Relaxed structures: P63/mmc Ti(10-11) on C2/m Lu2Si2O7(010)

6 cells of Ti(10-11) on 3 of Lu2Si2O7(010), with [01-1-1] along [100]; the film is strained by +2.7% and −3.2% in the plane and +0.4% along its normal. The learned potential PET-MAD placed the film on the substrate, for up to three pairs of terminations. DFT then relaxed up to 6 Å on each side of the interface, with the rest of the substrate held and the rest of the film rigid, and the same atoms of each slab alone.

The interface (Lu30O105Si30Ti72), relaxed in r2SCAN+rVV10:
237
Lattice="-1.4087 6.5516 0 -14.0981 0 0 0 0 48" pbc="T T F"
O -13.279 1.763 7.08
O -8.58 1.763 7.08
O -3.88 1.763 7.08
Lu -10.106 3.27 7.075
Lu -5.407 3.27 7.075
Lu -0.708 3.27 7.075
O -11.618 4.79 7.079
O -6.919 4.79 7.079
O -2.22 4.79 7.079
Si -12.494 1.431 8.441
Si -7.795 1.431 8.441
Si -3.095 1.431 8.441
Si -12.41 5.116 8.439
Si -7.71 5.116 8.439
Si -3.011 5.116 8.439
O -13.156 6.55 8.464
O -8.457 6.55 8.464
O -3.758 6.55 8.464
O -11.221 2.465 8.606
O -6.522 2.465 8.606
O -1.822 2.465 8.606
O -13.682 4.083 8.601
O -8.983 4.083 8.601
O -4.284 4.083 8.601
O -13.412 1.53 9.808
O -8.712 1.53 9.808
O -4.013 1.53 9.808
O -11.494 5.016 9.808
O -6.794 5.016 9.808
O -2.095 5.016 9.808
Lu -14.799 3.276 10.289
Lu -10.1 3.276 10.289
Lu -5.401 3.276 10.289
Lu -9.4 0 11.196
Lu -4.701 0 11.196
Lu -0.002 0 11.196
O -10.806 1.713 11.613
O -6.107 1.713 11.613
O -1.407 1.713 11.613
O -14.1 4.839 11.614
O -9.401 4.839 11.614
O -4.701 4.839 11.614
O -12.933 0.741 12.948
O -8.233 0.741 12.948
O -3.534 0.741 12.948
Si -11.725 1.823 12.948
Si -7.026 1.823 12.948
Si -2.326 1.823 12.948
O -12.453 3.276 12.948
O -7.753 3.276 12.948
O -3.054 3.276 12.948
Si -13.181 4.728 12.948
Si -8.481 4.728 12.948
Si -3.782 4.728 12.948
O -11.973 5.811 12.948
O -7.274 5.811 12.948
O -2.574 5.811 12.948
O -10.798 1.722 14.287
O -6.098 1.722 14.287
O -1.399 1.722 14.287
O -14.108 4.83 14.287
O -9.408 4.83 14.287
O -4.709 4.83 14.287
Lu -9.399 0 14.632
Lu -4.699 0 14.632
Lu 0 0 14.632
Lu -10.103 3.276 15.632
Lu -5.404 3.276 15.632
Lu -0.704 3.276 15.632
O -13.403 1.554 15.977
O -8.704 1.554 15.977
O -4.005 1.554 15.977
O -11.502 4.997 15.977
O -6.803 4.997 15.977
O -2.103 4.997 15.977
O -11.748 0 17.316
O -7.049 0 17.316
O -2.35 0 17.316
Si -12.476 1.452 17.316
Si -7.777 1.452 17.316
Si -3.078 1.452 17.316
O -11.269 2.535 17.316
O -6.569 2.535 17.316
O -1.87 2.535 17.316
O -13.637 4.017 17.316
O -8.938 4.017 17.316
O -4.238 4.017 17.316
Si -12.429 5.099 17.316
Si -7.73 5.099 17.316
Si -3.031 5.099 17.316
O -13.403 1.554 18.655
O -8.704 1.554 18.655
O -4.005 1.554 18.655
O -11.502 4.997 18.655
O -6.803 4.997 18.655
O -2.103 4.997 18.655
Lu -10.103 3.276 19
Lu -5.404 3.276 19
Lu -0.704 3.276 19
Lu -9.399 0 20
Lu -4.699 0 20
Lu 0 0 20
O -10.798 1.722 20.344
O -6.098 1.722 20.344
O -1.399 1.722 20.344
O -14.108 4.83 20.344
O -9.408 4.83 20.344
O -4.709 4.83 20.344
O -12.933 0.741 21.683
O -8.233 0.741 21.683
O -3.534 0.741 21.683
Si -11.725 1.823 21.683
Si -7.026 1.823 21.683
Si -2.326 1.823 21.683
O -12.453 3.276 21.683
O -7.753 3.276 21.683
O -3.054 3.276 21.683
Si -13.181 4.728 21.683
Si -8.481 4.728 21.683
Si -3.782 4.728 21.683
O -11.973 5.811 21.683
O -7.274 5.811 21.683
O -2.574 5.811 21.683
O -10.824 1.715 23.03
O -6.095 1.69 22.997
O -1.373 1.737 23.016
O -14.097 4.832 23.03
O -9.443 4.81 23.003
O -4.682 4.879 23.012
Lu -9.397 0.004 23.381
Lu -6.114 6.546 23.386
Lu -1.41 6.544 23.402
Lu -5.355 3.266 24.23
Lu -14.735 3.26 24.393
Lu -10.184 3.297 24.362
O -6.746 4.894 24.634
O -8.806 1.607 24.71
O -4.04 1.573 24.725
O -2.022 5.006 24.822
O -13.458 1.425 24.931
O -11.46 5.108 24.877
O -8.444 6.501 25.506
O -6.53 2.465 25.849
O -2.387 0.044 25.892
Si -7.703 1.367 25.875
O -4.292 4.064 25.921
Si -7.721 5.109 25.916
Si -3.091 1.486 26.047
O -1.871 2.554 25.999
O -8.903 4.003 25.99
Si -3.103 5.154 26.042
O -11.28 2.438 26.055
O -13.586 4.048 26.061
Si -12.365 5.114 26.245
Si -12.524 1.397 26.287
O -13.165 6.518 26.45
O -6.864 5.157 27.305
O -8.349 1.383 27.365
O -3.914 1.69 27.445
Lu -5.527 3.324 27.475
O -11.413 4.753 27.547
O -2.455 5.008 27.536
Lu -9.883 2.971 27.568
Lu -0.851 3.484 27.63
O -13.397 1.747 27.656
Ti -7.796 1.081 29.324
Ti -6.984 5.632 29.312
Ti -3.525 1.754 29.446
Ti -0.342 0.758 29.467
Ti -3.288 4.646 29.484
Ti -11.011 5.263 29.452
Ti -12.593 2.84 29.595
Ti -5.783 3.343 30.229
Ti -13.705 5.514 30.223
Ti -10.412 1.262 30.273
Ti -8.79 3.486 30.281
Ti -1.174 3.198 30.426
Ti -4.893 5.87 31.553
Ti -5.598 1.109 31.704
Ti -8.882 5.629 31.724
Ti -12.873 1.142 31.822
Ti -10.905 3.328 31.938
Ti -3.784 3.265 31.885
Ti -1.907 5.434 31.873
Ti -1.641 1.391 32.146
Ti -8.425 1.599 32.199
Ti -11.805 5.975 32.246
Ti -13.603 3.809 32.335
Ti -6.686 3.896 32.411
Ti -3.754 1.389 34.069
Ti -10.774 1.477 34.065
Ti -1.821 3.584 34.064
Ti -8.91 3.651 34.055
Ti -14.071 5.849 34.107
Ti -7.016 5.898 34.108
Ti -13.626 1.918 34.425
Ti -6.577 1.918 34.425
Ti -11.746 4.102 34.425
Ti -4.697 4.102 34.425
Ti -9.866 6.286 34.425
Ti -2.816 6.286 34.425
Ti -8.833 1.793 36.316
Ti -1.784 1.793 36.316
Ti -14.002 3.977 36.316
Ti -6.952 3.977 36.316
Ti -12.121 6.161 36.316
Ti -5.072 6.161 36.316
Ti -13.585 0.071 36.647
Ti -6.536 0.071 36.647
Ti -11.705 2.255 36.647
Ti -4.656 2.255 36.647
Ti -9.825 4.439 36.647
Ti -2.776 4.439 36.647
Ti -13.956 2.122 38.535
Ti -6.907 2.122 38.535
Ti -12.076 4.306 38.535
Ti -5.027 4.306 38.535
Ti -10.196 6.49 38.535
Ti -3.147 6.49 38.535
Ti -11.639 0.403 38.92
Ti -4.59 0.403 38.92
Ti -9.758 2.586 38.92
Ti -2.709 2.586 38.92
Ti -14.927 4.77 38.92
Ti -7.878 4.77 38.92
Ti -13.96 0.295 40.613
Ti -6.911 0.295 40.613
Ti -12.08 2.479 40.613
Ti -5.031 2.479 40.613
Ti -10.2 4.663 40.613
Ti -3.151 4.663 40.613
Ti -9.803 0.75 40.959
Ti -2.754 0.75 40.959
Ti -7.923 2.934 40.959
Ti -0.874 2.934 40.959
Ti -13.092 5.118 40.959
Ti -6.043 5.118 40.959

The strained slab of P63/mmc Ti(10-11) alone (Ti72), relaxed in r2SCAN+rVV10:
72
Lattice="-1.4087 6.5516 0 -14.0981 0 0 0 0 25.6" pbc="T T F"
Ti -7.525 0.812 7.155
Ti -0.478 0.812 7.157
Ti -12.694 2.997 7.155
Ti -5.647 2.996 7.157
Ti -10.816 5.18 7.157
Ti -3.765 5.18 7.155
Ti -10.32 1.293 7.514
Ti -3.274 1.294 7.513
Ti -8.443 3.478 7.513
Ti -1.391 3.477 7.515
Ti -13.612 5.662 7.513
Ti -6.559 5.661 7.514
Ti -12.717 1.168 9.263
Ti -5.665 1.167 9.264
Ti -10.834 3.352 9.264
Ti -3.788 3.352 9.263
Ti -8.957 5.536 9.262
Ti -1.905 5.536 9.264
Ti -8.488 1.672 9.607
Ti -1.441 1.672 9.608
Ti -13.657 3.856 9.607
Ti -6.61 3.856 9.608
Ti -11.779 6.04 9.608
Ti -4.728 6.039 9.607
Ti -10.718 1.512 11.521
Ti -3.669 1.512 11.521
Ti -8.838 3.696 11.521
Ti -1.79 3.696 11.52
Ti -14.007 5.88 11.521
Ti -6.958 5.88 11.521
Ti -13.591 1.976 11.852
Ti -6.542 1.976 11.852
Ti -11.711 4.16 11.852
Ti -4.662 4.16 11.852
Ti -9.831 6.344 11.852
Ti -2.782 6.344 11.852
Ti -8.798 1.851 13.743
Ti -1.749 1.851 13.743
Ti -13.967 4.035 13.743
Ti -6.918 4.035 13.743
Ti -12.087 6.219 13.743
Ti -5.038 6.219 13.743
Ti -13.55 0.129 14.073
Ti -6.501 0.129 14.073
Ti -11.67 2.313 14.073
Ti -4.621 2.313 14.073
Ti -9.79 4.497 14.073
Ti -2.741 4.497 14.073
Ti -13.921 2.181 15.962
Ti -6.872 2.181 15.962
Ti -12.041 4.364 15.962
Ti -4.992 4.364 15.962
Ti -10.161 6.548 15.962
Ti -3.112 6.548 15.962
Ti -11.604 0.461 16.347
Ti -4.555 0.461 16.347
Ti -9.724 2.645 16.347
Ti -2.675 2.645 16.347
Ti -14.893 4.829 16.347
Ti -7.844 4.829 16.347
Ti -13.925 0.353 18.039
Ti -6.876 0.353 18.039
Ti -12.045 2.537 18.039
Ti -4.996 2.537 18.039
Ti -10.165 4.721 18.039
Ti -3.116 4.721 18.039
Ti -9.768 0.808 18.385
Ti -2.719 0.808 18.385
Ti -7.888 2.992 18.385
Ti -0.839 2.992 18.385
Ti -13.057 5.176 18.385
Ti -6.008 5.176 18.385
